Relaxed structures: BiGaO3/NaSbO3 on Ba0.5Sr0.5TiO3(001)

Each layer is strained to the substrate's lattice, and an alloy is one ordered cell. In a superlattice, the layers' middles were held while the interfaces relaxed.

Bulk BiGaO3, strained in its (001) plane, started from a⁻a⁻c⁺ tilts (BiGaO3), relaxed in r2SCAN:
{"group": "Pnma", "cell": {"a": 5.586, "b": 7.603, "c": 5.586}, "sites": [["Bi", "4c", 0.0436, 0.75, 0.4928], ["Ga", "4a", 0, 0, 0], ["O", "4c", 0.0245, 0.25, 0.0882], ["O", "8d", 0.2075, 0.0448, 0.7048]]}

Bulk BiGaO3, strained in its (001) plane, started from a⁻a⁻c⁻ tilts (BiGaO3), relaxed in r2SCAN:
{"group": "Imma", "cell": {"a": 5.586, "b": 7.609, "c": 5.586}, "sites": [["Bi", "4e", 0, 0.25, 0.5267], ["Ga", "4a", 0, 0, 0], ["O", "4e", 0, 0.25, 0.0868], ["O", "8g", 0.25, 0.0548, 0.75]]}

A superlattice of the two layers (11 Bi, 11 Ga, 13 Na, 72 O and 13 Sb atoms), relaxed in r2SCAN:
120
Lattice="5.586 0 0 0 5.586 0 0 0 45.6405" pbc="T T T"
O 3.957 1.334 0.388
O 4.303 4.091 0.394
O 0.326 0.204 1.854
Bi 0.001 2.439 1.861
O 2.307 2.951 1.897
Bi 3 5.399 1.918
O 4.254 4.136 3.449
O 3.954 1.258 3.488
Ga 2.801 2.842 3.819
Ga 0.01 5.577 3.815
O 1.143 1.62 4.105
O 1.516 4.351 4.185
Bi 2.82 0.274 5.695
O 3.24 2.629 5.712
Bi 0.129 3.022 5.708
O 5.089 5.491 5.719
O 1.144 1.634 7.262
O 1.649 4.427 7.262
Ga 0 0 7.603
Ga 2.793 2.793 7.603
O 3.937 1.159 7.944
O 4.442 3.952 7.944
O 0.493 0.137 9.504
Bi 5.546 2.55 9.504
O 2.3 2.93 9.504
Bi 2.833 5.343 9.504
O 3.937 1.159 11.063
O 4.442 3.952 11.063
Ga 0 0 11.404
Ga 2.793 2.793 11.404
O 1.144 1.634 11.745
O 1.649 4.427 11.745
Bi 2.753 0.243 13.305
O 3.286 2.656 13.305
Bi 0.04 3.036 13.305
O 5.093 5.449 13.305
O 1.606 4.411 14.847
O 1.108 1.647 14.868
Ga 2.801 2.814 15.207
Ga 5.583 5.573 15.19
O 3.877 1.137 15.504
O 4.352 4.029 15.575
O 0.464 0.173 17.078
Bi 0.068 2.485 17.136
O 2.325 2.888 17.1
Bi 2.921 5.379 17.069
O 3.995 1.181 18.617
O 4.429 3.928 18.786
Ga 0.017 0.018 19.013
Ga 2.804 2.76 19.002
O 1.094 1.663 19.197
O 1.493 4.316 19.371
Bi 0.097 3.096 20.656
Na 2.756 0.161 20.773
O 3.197 2.629 20.931
O 5.109 5.469 20.952
O 1.537 4.311 22.445
O 1.232 1.538 22.496
Sb 5.562 0.012 22.842
Sb 2.819 2.771 22.832
O 4.025 1.233 23.243
O 4.364 4.012 23.193
O 0.52 0.085 24.728
O 2.286 2.91 24.724
Na 5.545 2.63 24.752
Na 2.845 5.404 24.755
O 4.01 1.222 26.281
O 4.373 4.016 26.28
Sb 2.795 2.791 26.624
Sb 0.003 5.584 26.627
O 1.212 1.571 26.964
O 1.584 4.363 26.974
Na 2.746 0.172 28.531
O 3.297 2.68 28.521
Na 0.05 2.964 28.529
O 5.084 5.475 28.522
O 1.21 1.573 30.076
O 1.583 4.366 30.076
Sb 0 0 30.42
Sb 2.793 2.793 30.42
O 4.003 1.22 30.765
O 4.376 4.013 30.765
O 0.5 0.11 32.323
Na 5.537 2.621 32.323
O 2.293 2.903 32.323
Na 2.842 5.414 32.323
O 4.003 1.22 33.881
O 4.376 4.013 33.881
Sb 0 0 34.225
Sb 2.793 2.793 34.225
O 1.21 1.573 34.57
O 1.583 4.366 34.57
Na 2.744 0.172 36.128
O 3.293 2.683 36.128
Na 0.049 2.965 36.128
O 5.086 5.476 36.128
O 1.21 1.565 37.681
O 1.581 4.36 37.678
Sb 2.791 2.788 38.025
Sb 0.001 5.58 38.035
O 4.002 1.215 38.37
O 4.374 4.007 38.371
O 0.5 0.1 39.941
Na 5.534 2.606 39.924
O 2.282 2.895 39.916
Na 2.844 5.406 39.928
O 4.007 1.21 41.476
O 4.379 3.993 41.482
Sb 2.798 2.778 41.806
Sb 0.004 5.572 41.855
O 1.235 1.554 42.183
O 1.594 4.337 42.175
Na 0.014 2.959 43.646
Na 2.82 0.153 43.651
O 3.294 2.646 43.713
O 5.122 5.465 43.733
O 1.067 1.784 45.438
O 1.72 4.521 45.351
Ga 0.11 5.549 45.515
Sb 2.74 2.855 45.564
